Relaxed structures from a DFT study of the bcc W(110) / Si-terminated fluorite CoSi2(111) junction

They can include metastable forms and reference structures, such as a clean host or a free molecule. Learned potentials proposed many of the starting structures, and made any amorphous part.

The stack (28 Co, 56 Si and 60 W atoms), relaxed in r2SCAN under constraints:
144
Lattice="6.4241 0 0 -3.212 13.3001 0 0 0 36" pbc="T T F"
W 1.606 0 6.5
W 4.818 0 6.5
W 0 2.217 6.5
W 3.212 2.217 6.5
W 1.606 4.433 6.5
W 4.818 4.433 6.5
W 0 6.65 6.5
W 3.212 6.65 6.5
W -1.606 8.867 6.5
W 1.606 8.867 6.5
W 0 11.083 6.5
W 3.212 11.083 6.5
W 0 0 8.74
W 3.212 0 8.74
W 1.606 2.217 8.74
W 4.818 2.217 8.74
W 0 4.433 8.74
W 3.212 4.433 8.74
W -1.606 6.65 8.74
W 1.606 6.65 8.74
W 0 8.867 8.74
W 3.212 8.867 8.74
W -1.606 11.083 8.74
W 1.606 11.083 8.74
W 1.61 0.001 10.989
W 4.822 -0.001 10.989
W 0.002 2.215 10.992
W 3.218 2.21 10.99
W 1.61 4.429 10.984
W 4.819 4.429 10.976
W -0.001 6.65 10.978
W 3.217 6.65 10.983
W -1.605 8.871 10.976
W 1.61 8.872 10.985
W 0.002 11.086 10.992
W 3.218 11.091 10.99
W 0.013 0.009 13.234
W 1.596 2.213 13.227
W 4.821 2.225 13.224
W -0.001 4.437 13.228
W 3.211 4.42 13.205
W -1.597 6.65 13.193
W 1.574 6.65 13.19
W 0 8.864 13.228
W 3.211 8.882 13.205
W -1.604 11.075 13.222
W 1.595 11.088 13.228
W 0.014 13.294 13.235
W 3.155 6.652 15.321
W 3.212 2.19 15.44
W 0.029 2.289 15.438
W 1.662 4.438 15.441
W 0.048 6.652 15.428
W 1.663 8.865 15.442
W 0.029 11.014 15.438
W 3.215 11.114 15.438
W 4.869 0.026 15.466
W 4.801 4.49 15.512
W -1.622 8.811 15.512
W -1.555 13.274 15.463
Si 0.197 4.73 17.421
Si 0.197 8.576 17.421
Si 0.264 0.839 17.475
Si 0.261 12.467 17.475
Si 3.691 3.096 17.599
Si 3.789 6.655 17.631
Si 3.693 10.21 17.599
Co 1.496 6.654 17.738
Co 1.431 2.83 17.871
Co 1.432 10.479 17.871
Co 4.544 1.015 18.077
Co -1.881 12.292 18.079
Co 4.706 4.796 18.419
Co -1.717 8.511 18.421
Si 2.414 0.951 18.937
Si 2.458 4.795 18.905
Si 2.458 8.514 18.905
Si 2.414 12.358 18.938
Si -0.676 2.826 18.986
Si -0.564 6.653 19.012
Si -0.675 10.482 18.987
Si 4.631 0.963 20.443
Si 1.45 2.861 20.386
Si 1.476 6.655 20.429
Si 1.451 10.449 20.386
Si -1.792 12.346 20.443
Si 4.68 4.758 20.618
Si -1.743 8.555 20.619
Co 2.469 0.965 21.194
Co -0.677 2.82 21.24
Co 2.474 4.758 21.185
Co 2.475 8.553 21.184
Co -0.675 10.491 21.242
Co 2.469 12.345 21.194
Co -0.642 6.656 21.279
Si 0.332 0.918 22.015
Si 3.548 2.851 21.999
Si 0.357 4.722 22.041
Si 3.562 6.655 22.014
Si 0.359 8.588 22.041
Si 3.55 10.46 21.998
Si 0.332 12.394 22.015
Si 2.491 0.953 23.54
Si 5.703 2.853 23.54
Si 2.491 4.753 23.54
Si -0.721 6.653 23.54
Si 2.491 8.553 23.54
Si -0.721 10.453 23.54
Si 2.491 12.353 23.54
Co 0.332 0.953 24.311
Co 3.544 2.853 24.311
Co 0.332 4.753 24.311
Co 3.544 6.653 24.311
Co 0.332 8.553 24.311
Co 3.544 10.453 24.311
Co 0.332 12.353 24.311
Si 4.597 0.953 25.082
Si 1.385 2.853 25.082
Si 4.597 4.753 25.082
Si 1.385 6.653 25.082
Si -1.827 8.553 25.082
Si 1.385 10.453 25.082
Si -1.827 12.353 25.082
Si 0.325 0.953 26.613
Si 3.537 2.853 26.613
Si 0.325 4.753 26.613
Si 3.537 6.653 26.613
Si 0.325 8.553 26.613
Si 3.537 10.453 26.613
Si 0.325 12.353 26.613
Co 4.59 0.953 27.384
Co 1.378 2.853 27.384
Co 4.59 4.753 27.384
Co 1.378 6.653 27.384
Co -1.834 8.553 27.384
Co 1.378 10.453 27.384
Co -1.834 12.353 27.384
Si 2.431 0.953 28.155
Si 5.643 2.853 28.155
Si 2.431 4.753 28.155
Si -0.781 6.653 28.155
Si 2.431 8.553 28.155
Si -0.781 10.453 28.155
Si 2.431 12.353 28.155

The stack (28 Co, 56 Si and 60 W atoms), relaxed in r2SCAN under constraints:
144
Lattice="6.4241 0 0 -3.212 13.3001 0 0 0 36" pbc="T T F"
W 1.606 0 6.5
W 4.818 0 6.5
W 0 2.217 6.5
W 3.212 2.217 6.5
W 1.606 4.433 6.5
W 4.818 4.433 6.5
W 0 6.65 6.5
W 3.212 6.65 6.5
W -1.606 8.867 6.5
W 1.606 8.867 6.5
W 0 11.083 6.5
W 3.212 11.083 6.5
W 0 0 8.74
W 3.212 0 8.74
W 1.606 2.217 8.74
W 4.818 2.217 8.74
W 0 4.433 8.74
W 3.212 4.433 8.74
W -1.606 6.65 8.74
W 1.606 6.65 8.74
W 0 8.867 8.74
W 3.212 8.867 8.74
W -1.606 11.083 8.74
W 1.606 11.083 8.74
W 1.605 0.003 10.994
W -0.003 2.211 10.988
W 3.211 2.211 10.985
W 1.606 4.43 10.982
W 4.814 4.427 10.982
W -0.004 6.65 10.98
W 3.21 6.65 10.969
W -1.611 8.874 10.982
W 1.606 8.87 10.982
W -0.003 11.089 10.988
W 3.211 11.089 10.985
W 1.605 13.297 10.994
W 3.219 0.006 13.24
W 1.601 2.215 13.238
W 4.819 2.199 13.218
W 0.025 4.429 13.199
W 3.205 4.442 13.199
W -1.606 6.65 13.187
W 1.611 6.65 13.222
W 0.024 8.871 13.198
W 3.204 8.859 13.199
W -1.606 11.1 13.218
W 1.601 11.084 13.237
W -3.205 13.296 13.241
W -0.058 2.225 15.448
W 4.856 4.438 15.351
W 1.56 4.478 15.431
W -0.055 6.65 15.415
W 1.56 8.823 15.431
W -1.565 8.861 15.35
W -0.057 11.075 15.446
W 1.634 0.048 15.483
W 3.205 2.285 15.47
W 3.238 6.652 15.535
W 3.207 11.017 15.473
W 1.632 13.25 15.483
Si 1.356 2.793 17.439
Si 1.384 6.654 17.412
Si 1.358 10.515 17.438
Si 4.344 1.15 17.546
Si -2.082 12.157 17.548
Si 4.231 4.869 17.623
Si 4.229 8.443 17.623
Co 0.1 4.744 17.784
Co 0.098 8.563 17.781
Co 0.152 0.915 17.922
Co 0.152 12.392 17.919
Co 3.334 2.899 18.331
Co 3.332 10.409 18.335
Co 3.283 6.655 18.433
Si 5.544 2.88 18.902
Si -0.893 6.654 18.882
Si -0.88 10.426 18.902
Si 2.265 0.931 18.962
Si 2.17 4.741 19.01
Si 2.167 8.567 19.009
Si 2.263 12.377 18.963
Si 0.102 0.957 20.395
Si 0.082 4.756 20.393
Si 0.082 8.549 20.394
Si 0.102 12.348 20.394
Si 3.302 2.857 20.561
Si 3.279 6.651 20.629
Si 3.302 10.447 20.564
Co 2.242 0.916 21.215
Co 5.5 2.861 21.184
Co -0.93 6.652 21.169
Co -0.923 10.443 21.183
Co 2.242 12.388 21.216
Co 2.195 4.738 21.271
Co 2.196 8.564 21.271
Si 4.415 0.975 22.004
Si 1.199 2.812 22.026
Si 4.414 4.752 22.003
Si 1.178 6.652 22.043
Si -2.01 8.552 22.004
Si 1.2 10.492 22.027
Si -2.009 12.329 22.004
Si 2.266 0.954 23.538
Si 5.478 2.854 23.538
Si 2.266 4.754 23.538
Si -0.946 6.654 23.538
Si 2.266 8.554 23.538
Si -0.946 10.454 23.538
Si 2.266 12.354 23.538
Co 4.425 0.954 24.309
Co 1.213 2.854 24.309
Co 4.425 4.754 24.309
Co 1.213 6.654 24.309
Co -1.999 8.554 24.309
Co 1.213 10.454 24.309
Co -1.999 12.354 24.309
Si 0.16 0.954 25.081
Si 3.372 2.854 25.081
Si 0.16 4.754 25.081
Si 3.372 6.654 25.081
Si 0.16 8.554 25.081
Si 3.372 10.454 25.081
Si 0.16 12.354 25.081
Si 4.432 0.954 26.611
Si 1.22 2.854 26.611
Si 4.432 4.754 26.611
Si 1.22 6.654 26.611
Si -1.992 8.554 26.611
Si 1.22 10.454 26.611
Si -1.992 12.354 26.611
Co 0.167 0.954 27.382
Co 3.379 2.854 27.382
Co 0.167 4.754 27.382
Co 3.379 6.654 27.382
Co 0.167 8.554 27.382
Co 3.379 10.454 27.382
Co 0.167 12.354 27.382
Si 2.327 0.954 28.154
Si 5.539 2.854 28.154
Si 2.327 4.754 28.154
Si -0.886 6.654 28.154
Si 2.327 8.554 28.154
Si -0.886 10.454 28.154
Si 2.327 12.354 28.154

The stack (28 Co, 56 Si and 60 W atoms), relaxed in r2SCAN under constraints:
144
Lattice="6.4241 0 0 -3.212 13.3001 0 0 0 36" pbc="T T F"
W 1.606 0 6.5
W 4.818 0 6.5
W 0 2.217 6.5
W 3.212 2.217 6.5
W 1.606 4.433 6.5
W 4.818 4.433 6.5
W 0 6.65 6.5
W 3.212 6.65 6.5
W -1.606 8.867 6.5
W 1.606 8.867 6.5
W 0 11.083 6.5
W 3.212 11.083 6.5
W 0 0 8.74
W 3.212 0 8.74
W 1.606 2.217 8.74
W 4.818 2.217 8.74
W 0 4.433 8.74
W 3.212 4.433 8.74
W -1.606 6.65 8.74
W 1.606 6.65 8.74
W 0 8.867 8.74
W 3.212 8.867 8.74
W -1.606 11.083 8.74
W 1.606 11.083 8.74
W 4.82 0.002 10.987
W 0.003 2.216 10.984
W 3.214 2.216 10.978
W 1.613 4.431 10.988
W 4.821 4.432 10.984
W 0.005 6.651 10.987
W 3.214 6.651 10.976
W -1.604 8.868 10.987
W 1.611 8.87 10.991
W 0.002 11.082 10.985
W 3.214 11.083 10.983
W -1.602 13.296 10.989
W 3.208 0.001 13.214
W 1.608 2.203 13.218
W 4.832 2.221 13.225
W -0.011 4.43 13.221
W 3.222 4.441 13.206
W -1.588 6.651 13.221
W 1.602 6.653 13.216
W -0.011 8.869 13.229
W 3.216 8.858 13.214
W -1.594 11.076 13.23
W 1.609 11.095 13.221
W 3.204 13.298 13.218
W 4.807 0.055 15.436
W 3.215 2.251 15.425
W 1.594 4.392 15.411
W 4.873 4.46 15.43
W -1.572 8.824 15.448
W 1.603 8.912 15.44
W 3.224 11.046 15.433
W -1.627 13.249 15.443
W 0.048 2.215 15.459
W 0.042 6.649 15.461
W 3.199 6.647 15.45
W 0.036 11.096 15.456
Si 4.957 2.711 17.4
Si 4.833 6.57 17.418
Si -1.441 10.46 17.43
Si 1.964 1.14 17.503
Si 2.335 5.356 17.506
Si 1.886 12.038 17.478
Si 2.203 7.924 17.581
Co -0.055 4.692 17.759
Co -0.199 8.462 17.827
Co 6.117 0.803 17.908
Co -0.326 12.357 17.977
Co 2.89 3.045 18.143
Co 2.86 10.147 18.064
Si 0.696 2.738 18.841
Si 4.008 0.889 18.909
Si 4.283 4.688 18.883
Si 0.678 6.619 18.874
Si 0.726 10.368 18.897
Si -2.462 12.24 18.899
Si 4.118 8.451 18.96
Co 1.863 4.735 19.641
Si 6.184 0.877 20.367
Si -0.216 8.492 20.398
Si 2.95 10.357 20.413
Si -0.255 12.286 20.387
Si 2.991 2.722 20.454
Si -0.304 4.682 20.519
Si 3 6.664 20.553
Co 0.808 2.823 21.116
Co 3.97 4.706 21.11
Co 0.821 6.562 21.103
Co -2.415 12.285 21.144
Co 4.048 0.871 21.154
Co 4.078 8.493 21.181
Co 0.786 10.377 21.155
Si 1.861 0.884 21.949
Si 5.068 2.782 21.976
Si -1.324 6.588 22.006
Si 1.872 8.497 21.976
Si -1.354 10.411 21.978
Si 1.856 12.264 21.957
Si 1.86 4.682 22.057
Si 4.013 0.883 23.488
Si 0.801 2.783 23.488
Si 4.013 4.683 23.488
Si 0.801 6.583 23.488
Si 4.013 8.483 23.488
Si 0.801 10.383 23.488
Si -2.412 12.283 23.488
Co 1.853 0.883 24.259
Co 5.065 2.783 24.259
Co 1.853 4.683 24.259
Co -1.359 6.583 24.259
Co 1.853 8.483 24.259
Co -1.359 10.383 24.259
Co 1.853 12.283 24.259
Si 6.118 0.883 25.03
Si 2.906 2.783 25.03
Si -0.306 4.683 25.03
Si 2.906 6.583 25.03
Si -0.306 8.483 25.03
Si 2.906 10.383 25.03
Si -0.306 12.283 25.03
Si 1.846 0.883 26.561
Si 5.058 2.783 26.561
Si 1.846 4.683 26.561
Si -1.366 6.583 26.561
Si 1.846 8.483 26.561
Si -1.366 10.383 26.561
Si 1.846 12.283 26.561
Co 6.111 0.883 27.332
Co 2.899 2.783 27.332
Co -0.313 4.683 27.332
Co 2.899 6.583 27.332
Co -0.313 8.483 27.332
Co 2.899 10.383 27.332
Co -0.313 12.283 27.332
Si 3.952 0.883 28.103
Si 0.74 2.783 28.103
Si 3.952 4.683 28.103
Si 0.74 6.583 28.103
Si 3.952 8.483 28.103
Si 0.74 10.383 28.103
Si -2.472 12.283 28.103

The stack (28 Co, 56 Si and 60 W atoms), relaxed in r2SCAN under constraints:
144
Lattice="6.4241 0 0 -3.212 13.3001 0 0 0 36" pbc="T T F"
W 1.606 0 6.5
W 4.818 0 6.5
W 0 2.217 6.5
W 3.212 2.217 6.5
W 1.606 4.433 6.5
W 4.818 4.433 6.5
W 0 6.65 6.5
W 3.212 6.65 6.5
W -1.606 8.867 6.5
W 1.606 8.867 6.5
W 0 11.083 6.5
W 3.212 11.083 6.5
W 0 0 8.74
W 3.212 0 8.74
W 1.606 2.217 8.74
W 4.818 2.217 8.74
W 0 4.433 8.74
W 3.212 4.433 8.74
W -1.606 6.65 8.74
W 1.606 6.65 8.74
W 0 8.867 8.74
W 3.212 8.867 8.74
W -1.606 11.083 8.74
W 1.606 11.083 8.74
W -0.001 2.215 10.979
W 3.208 2.221 10.986
W 1.603 4.438 10.98
W 4.819 4.439 10.985
W 0 6.658 10.99
W 3.21 6.652 10.99
W -1.606 8.865 10.986
W 1.606 8.866 10.983
W -0.001 11.08 10.989
W 3.212 11.078 10.994
W -1.608 13.296 10.978
W 1.605 13.297 10.979
W 1.615 2.231 13.19
W 4.805 2.223 13.21
W -0.006 4.443 13.209
W 3.227 4.448 13.233
W 1.612 6.646 13.215
W 4.805 6.651 13.235
W -0.003 8.875 13.227
W 3.22 8.855 13.24
W -1.614 11.077 13.223
W 1.592 11.074 13.22
W 0.005 13.294 13.211
W 3.205 13.297 13.211
W 1.568 0.024 15.393
W 4.853 0.002 15.407
W -0.001 2.226 15.429
W 3.194 2.228 15.411
W 1.588 4.451 15.424
W -0.002 6.677 15.444
W 1.622 8.825 15.418
W 4.821 4.459 15.459
W 3.206 6.6 15.526
W -1.571 8.863 15.458
W 3.179 11.04 15.463
W -0.029 11.141 15.479
Si 3.285 0.299 17.313
Si 4.858 2.381 17.37
Si 1.065 3.148 17.531
Co 3.365 4.126 17.532
Si 3.446 8.266 17.464
Si 0.386 9.784 17.492
Si -2.776 12.226 17.526
Si 0.629 5.627 17.573
Co 4.76 6.344 17.78
Co 1.375 11.871 17.933
Co 1.332 7.808 17.995
Co -1.839 10.14 17.976
Co 1.373 0.799 18.235
Si 2.671 6.05 18.846
Si 5.559 0.527 18.87
Si -1.057 4.392 18.855
Si -0.787 8.146 18.906
Si 2.449 10.023 18.918
Si 2.786 2.452 18.964
Si -0.755 11.938 18.964
Co 0.305 2.547 19.658
Si 4.664 6.277 20.406
Si 1.417 8.094 20.381
Si -1.793 10.045 20.408
Si 1.425 11.932 20.393
Si 1.434 0.473 20.502
Si 1.429 4.392 20.581
Si 4.568 2.43 20.68
Co 5.677 0.572 21.143
Co -0.764 4.327 21.121
Co 2.517 6.229 21.138
Co 2.407 2.438 21.186
Co -0.747 8.144 21.165
Co 2.468 10.028 21.152
Co -0.707 11.913 21.191
Si 3.516 0.513 22.019
Si 3.531 4.356 22.035
Si 0.322 6.253 21.986
Si 3.52 8.136 21.986
Si 0.324 10.009 21.984
Si 3.524 11.929 21.974
Si 0.303 2.445 22.081
Si 5.677 0.534 23.511
Si 2.465 2.434 23.511
Si -0.747 4.334 23.511
Si 2.465 6.234 23.511
Si -0.747 8.134 23.511
Si 2.465 10.034 23.511
Si -0.747 11.934 23.511
Co 3.518 0.534 24.282
Co 0.306 2.434 24.282
Co 3.518 4.334 24.282
Co 0.306 6.234 24.282
Co 3.518 8.134 24.282
Co 0.306 10.034 24.282
Co 3.518 11.934 24.282
Si 1.359 0.534 25.053
Si 4.571 2.434 25.053
Si 1.359 4.334 25.053
Si 4.571 6.234 25.053
Si 1.359 8.134 25.053
Si -1.853 10.034 25.053
Si 1.359 11.934 25.053
Si 3.511 0.534 26.584
Si 0.299 2.434 26.584
Si 3.511 4.334 26.584
Si 0.299 6.234 26.584
Si 3.511 8.134 26.584
Si 0.299 10.034 26.584
Si 3.511 11.934 26.584
Co 1.352 0.534 27.355
Co 4.564 2.434 27.355
Co 1.352 4.334 27.355
Co 4.564 6.234 27.355
Co 1.352 8.134 27.355
Co -1.86 10.034 27.355
Co 1.352 11.934 27.355
Si 5.617 0.534 28.126
Si 2.405 2.434 28.126
Si -0.807 4.334 28.126
Si 2.405 6.234 28.126
Si -0.807 8.134 28.126
Si 2.405 10.034 28.126
Si -0.807 11.934 28.126

One of the parted halves (60 W atoms), relaxed in r2SCAN with the first 24 atoms held:
60
Lattice="6.4241 0 0 -3.212 13.3001 0 0 0 36" pbc="T T F"
W 1.606 0 6.5
W 4.818 0 6.5
W 0 2.217 6.5
W 3.212 2.217 6.5
W 1.606 4.433 6.5
W 4.818 4.433 6.5
W 0 6.65 6.5
W 3.212 6.65 6.5
W -1.606 8.867 6.5
W 1.606 8.867 6.5
W 0 11.083 6.5
W 3.212 11.083 6.5
W 0 0 8.74
W 3.212 0 8.74
W 1.606 2.217 8.74
W 4.818 2.217 8.74
W 0 4.433 8.74
W 3.212 4.433 8.74
W -1.606 6.65 8.74
W 1.606 6.65 8.74
W 0 8.867 8.74
W 3.212 8.867 8.74
W -1.606 11.083 8.74
W 1.606 11.083 8.74
W 1.605 0 10.983
W 4.817 0 10.983
W -0.001 2.216 10.983
W 3.211 2.217 10.983
W 1.605 4.433 10.983
W 4.818 4.433 10.983
W 0 6.65 10.983
W 3.212 6.65 10.983
W -1.606 8.867 10.983
W 1.606 8.867 10.983
W 0 11.083 10.983
W 3.212 11.083 10.983
W 3.211 0 13.228
W 6.423 0 13.228
W 1.605 2.216 13.228
W 4.817 2.216 13.228
W -0.001 4.433 13.228
W 3.211 4.433 13.229
W 1.606 6.65 13.228
W 4.817 6.65 13.228
W -0.001 8.866 13.228
W 3.212 8.866 13.228
W -1.607 11.083 13.228
W 1.605 11.083 13.228
W 1.604 -0.001 15.393
W 4.816 0 15.393
W -0.002 2.216 15.392
W 3.21 2.216 15.393
W 1.604 4.433 15.393
W 4.816 4.433 15.393
W -0.001 6.65 15.392
W 3.211 6.65 15.393
W -1.606 8.867 15.392
W 1.605 8.866 15.393
W -0.001 11.083 15.392
W 3.21 11.083 15.392

One of the parted halves (28 Co and 56 Si atoms), relaxed in r2SCAN with the first 42 atoms held:
84
Lattice="6.4241 0 0 -3.212 13.3001 0 0 0 36" pbc="T T F"
Si 2.491 0.953 23.54
Si 5.703 2.853 23.54
Si 2.491 4.753 23.54
Si -0.721 6.653 23.54
Si 2.491 8.553 23.54
Si -0.721 10.453 23.54
Si 2.491 12.353 23.54
Co 0.332 0.953 24.311
Co 3.544 2.853 24.311
Co 0.332 4.753 24.311
Co 3.544 6.653 24.311
Co 0.332 8.553 24.311
Co 3.544 10.453 24.311
Co 0.332 12.353 24.311
Si 4.597 0.953 25.082
Si 1.385 2.853 25.082
Si 4.597 4.753 25.082
Si 1.385 6.653 25.082
Si -1.827 8.553 25.082
Si 1.385 10.453 25.082
Si -1.827 12.353 25.082
Si 0.325 0.953 26.613
Si 3.537 2.853 26.613
Si 0.325 4.753 26.613
Si 3.537 6.653 26.613
Si 0.325 8.553 26.613
Si 3.537 10.453 26.613
Si 0.325 12.353 26.613
Co 4.59 0.953 27.384
Co 1.378 2.853 27.384
Co 4.59 4.753 27.384
Co 1.378 6.653 27.384
Co -1.834 8.553 27.384
Co 1.378 10.453 27.384
Co -1.834 12.353 27.384
Si 2.431 0.953 28.155
Si 5.643 2.853 28.155
Si 2.431 4.753 28.155
Si -0.781 6.653 28.155
Si 2.431 8.553 28.155
Si -0.781 10.453 28.155
Si 2.431 12.353 28.155
Si 0.396 0.972 17.535
Si 3.609 2.871 17.535
Si 0.397 4.771 17.535
Si 3.609 6.671 17.535
Si 0.397 8.571 17.534
Si 3.608 10.471 17.535
Si 0.396 12.371 17.535
Co 4.665 0.973 18.187
Co 1.454 2.873 18.187
Co 4.666 4.773 18.187
Co 1.454 6.673 18.186
Co -1.758 8.573 18.187
Co 1.453 10.473 18.187
Co -1.759 12.373 18.187
Si 2.51 0.973 18.943
Si 5.723 2.873 18.943
Si 2.511 4.773 18.943
Si -0.701 6.673 18.943
Si 2.51 8.573 18.942
Si -0.702 10.473 18.942
Si 2.51 12.373 18.943
Si 4.666 0.968 20.473
Si 1.454 2.868 20.473
Si 4.666 4.768 20.473
Si 1.454 6.668 20.473
Si -1.758 8.568 20.473
Si 1.453 10.468 20.473
Si -1.759 12.368 20.473
Co 2.508 0.969 21.247
Co 5.72 2.869 21.247
Co 2.508 4.769 21.247
Co -0.704 6.669 21.247
Co 2.508 8.569 21.247
Co -0.704 10.469 21.247
Co 2.508 12.369 21.247
Si 0.347 0.969 21.995
Si 3.559 2.869 21.995
Si 0.347 4.769 21.995
Si 3.559 6.669 21.994
Si 0.347 8.569 21.994
Si 3.559 10.469 21.995
Si 0.347 12.369 21.994
